Relaxed surfaces of TiTe3 (P21/m)

Miller indices refer to the conventional cell with roughly a = 6.0 Å, b = 3.8 Å, c = 10.3 Å, beta = 96.1°. A slab's termination, or an adsorbate's site, needn't be the most stable one. Unless it was free, the lattice is the bulk crystal's, which may come from another functional.

A (001) slab (12 Te and 4 Ti atoms), relaxed in r2SCAN+rVV10:
16
Lattice="3.7488 0 0 0 5.8851 0 0 0 31.1712" pbc="T T F"
Te 2.812 3.68 7.307
Te 2.812 0.918 7.465
Ti 0.937 2.357 8.997
Te 0.937 5.196 10.175
Te 2.812 2.331 11.11
Ti 2.812 5.17 12.296
Te 0.937 0.731 13.815
Te 0.937 3.826 13.964
Te 2.812 2.059 17.207
Te 2.812 5.154 17.356
Ti 0.937 0.715 18.875
Te 0.937 3.554 20.061
Te 2.812 0.689 20.996
Ti 2.812 3.528 22.174
Te 0.937 4.967 23.706
Te 0.937 2.206 23.864

A (10-3) slab (24 Te and 8 Ti atoms), relaxed in r2SCAN+rVV10 with the first 16 atoms held:
32
Lattice="3.7488 0 0 0 18.953 0 0 0 29.4608" pbc="T T F"
Te 2.812 0.422 12.041
Te 0.937 14.277 11.957
Ti 2.812 16.301 12.53
Te 2.812 6.228 12.905
Te 0.937 11.591 13.487
Ti 0.937 1.518 13.862
Te 2.812 3.542 14.435
Te 0.937 17.397 14.352
Te 0.937 9.255 15.026
Te 2.812 14.353 15.109
Ti 2.812 11.279 15.599
Te 2.812 1.206 15.974
Te 0.937 6.569 16.555
Ti 0.937 15.449 16.931
Te 0.937 12.375 17.42
Te 2.812 17.473 17.504
Te 0.937 2.766 7.436
Te 0.937 0.317 8.679
Te 2.812 5.229 8.983
Ti 2.812 2.295 9.497
Te 0.937 16.622 10.441
Ti 0.937 6.168 10.844
Te 2.812 8.291 10.991
Te 0.937 3.306 11.365
Te 2.812 9.491 18.095
Te 0.937 4.506 18.47
Ti 2.812 6.628 18.617
Te 2.812 15.128 19.02
Ti 0.937 10.502 19.964
Te 0.937 7.568 20.478
Te 2.812 12.48 20.782
Te 2.812 10.031 22.025

A (101) slab (18 Te and 6 Ti atoms), relaxed in r2SCAN+rVV10:
24
Lattice="3.7488 0 0 0 12.3262 0 0 0 27.8299" pbc="T T F"
Te 2.812 6.988 7.319
Te 0.937 4.11 7.834
Te 0.937 0.52 8.497
Ti 2.812 2.541 9.199
Ti 0.937 6.655 9.408
Te 2.812 8.807 9.368
Te 2.812 5.006 10.764
Te 0.937 1.608 11.069
Te 2.812 10.566 12.073
Te 0.937 7.492 12.44
Te 0.937 3.624 13.537
Ti 2.812 5.754 13.693
Ti 0.937 10.09 14.137
Te 2.812 12.22 14.292
Te 2.812 8.352 15.39
Te 0.937 5.278 15.756
Te 2.812 1.909 16.761
Te 0.937 10.838 17.066
Ti 2.812 9.188 18.422
Te 0.937 7.037 18.462
Ti 0.937 0.977 18.63
Te 2.812 2.997 19.333
Te 2.812 11.734 19.996
Te 0.937 8.855 20.511

A (100) slab (18 Te and 6 Ti atoms), relaxed in r2SCAN+rVV10:
24
Lattice="3.7488 0 0 0 9.9927 0 0 0 31.0548" pbc="T T F"
Te 0.937 2.081 7.198
Te 0.937 5.531 8.36
Ti 2.812 3.494 8.797
Te 2.812 8.267 9.326
Te 0.937 1.772 9.97
Ti 0.937 6.944 10.981
Te 2.812 4.851 11.365
Te 2.812 8.793 12.03
Te 0.937 2.298 13.101
Te 0.937 6.199 14.05
Ti 2.812 4.065 14.293
Te 2.812 9.116 15.198
Te 0.937 2.623 15.857
Ti 0.937 7.674 16.762
Te 2.812 5.539 17.005
Te 2.812 9.441 17.954
Te 0.937 2.946 19.024
Te 0.937 6.887 19.69
Ti 2.812 4.795 20.074
Te 2.812 9.967 21.085
Te 0.937 3.471 21.728
Ti 0.937 8.244 22.258
Te 2.812 6.208 22.695
Te 2.812 9.658 23.857
